Relaxed structures: I-43d Cu15Si4(100) on Pmmn TaNi3(010)

1 cell of Cu15Si4(100) on 5 of TaNi3(010), with [001] along [201]; the film is strained by +4.7% and −2.1% in the plane and −1.3% along its normal. The learned potential PET-MAD placed the film on the substrate, for up to three pairs of terminations. DFT then relaxed up to 6 Å on each side of the interface, with the rest of the substrate held and the rest of the film rigid, and the same atoms of each slab alone.

The strained slab of I-43d Cu15Si4(100) alone (75 Cu and 20 Si atoms), relaxed in r2SCAN+rVV10:
95
Lattice="-8.397 4.4928 0 -4.1985 -8.9857 0 0 0 24" pbc="T T F"
Cu -5.051 -7.129 6.483
Cu -6.479 2.178 6.481
Cu -10.815 -4.251 6.676
Si -11.301 -1.772 6.694
Cu -0.707 -0.699 6.677
Si -8.624 1.311 6.692
Cu -2.462 -3.861 7.061
Cu -9.061 -1.1 7.056
Cu -4.768 -4.862 7.42
Cu -6.761 -0.088 7.424
Cu -7.88 -3.784 7.481
Cu -5.767 -2.476 7.456
Cu -3.654 -1.165 7.482
Cu -6.967 -6.017 7.681
Cu -4.561 1.068 7.677
Si -9.37 -5.605 8.032
Si -2.16 0.651 8.032
Cu -3.849 -7.893 8.376
Cu -7.68 2.934 8.377
Cu -9.885 -2.912 8.566
Cu -1.646 -2.04 8.562
Si -3.879 -3.066 8.889
Si -7.651 -1.886 8.891
Cu -2.871 -5.379 9.002
Cu -8.665 0.424 9.001
Cu -6.051 -4.03 9.334
Cu -5.478 -0.927 9.336
Cu -5.4 -6.525 9.674
Cu -6.129 1.568 9.672
Cu -7.864 -6.971 9.775
Cu -8.375 -4.369 9.934
Cu -3.154 -0.586 9.936
Cu -10.707 -4.955 10.116
Cu -0.822 -0.002 10.116
Cu -2.186 -3.465 10.569
Si -11.529 -2.699 10.56
Cu -9.346 -1.488 10.57
Si -8.399 2.235 10.56
Cu -4.25 -4.718 10.97
Cu -7.281 -0.238 10.967
Cu -7.07 -2.73 11.23
Cu -4.458 -2.226 11.231
Si -6.637 -5.3 11.348
Si -4.894 0.344 11.349
Cu -8.863 -5.984 11.791
Cu -2.667 1.03 11.793
Cu -9.816 -3.511 12.003
Cu -1.714 -1.444 12.006
Cu -4.743 -6.81 12.238
Cu -12.063 -4.724 12.151
Cu -6.786 1.853 12.236
Cu -10.874 -1.282 12.491
Cu -9.053 0.818 12.491
Cu -5.517 -3.822 12.935
Si -3.109 -3.443 12.871
Si -8.419 -1.511 12.869
Cu -6.013 -1.135 12.936
Cu -7.879 -4.131 13.314
Cu -3.652 -0.824 13.315
Cu -6.651 -6.27 13.62
Cu -4.878 1.315 13.619
Si -10.166 -5.204 13.689
Si -1.364 0.252 13.689
Cu -11.819 -3.298 14.139
Cu -8.11 2.833 14.136
Cu -4.069 -5.27 14.307
Cu -7.461 0.313 14.307
Cu -9.964 -0.233 14.48
Cu -9.508 -2.756 14.558
Cu -2.024 -2.198 14.561
Cu -4.41 -2.816 14.886
Cu -7.121 -2.139 14.884
Cu -8.432 -5.701 15.187
Si -6.306 -4.449 15.249
Cu -3.099 0.744 15.187
Si -5.226 -0.502 15.251
Cu -5.279 -6.988 15.598
Cu -6.252 2.033 15.596
Cu -10.604 -4.303 16.082
Si -11.22 -1.868 16.123
Cu -0.922 -0.649 16.081
Si -8.709 1.408 16.121
Cu -2.581 -3.778 16.457
Cu -8.945 -1.182 16.456
Cu -8.127 -3.661 16.631
Cu -3.403 -1.294 16.631
Cu -4.672 -4.913 16.817
Cu -5.766 -2.477 16.845
Cu -6.859 -0.039 16.822
Cu -6.987 -5.993 17.16
Cu -4.542 1.042 17.16
Cu -4.053 -7.941 17.472
Si -9.32 -5.669 17.5
Si -2.21 0.716 17.497
Cu -7.475 2.988 17.471
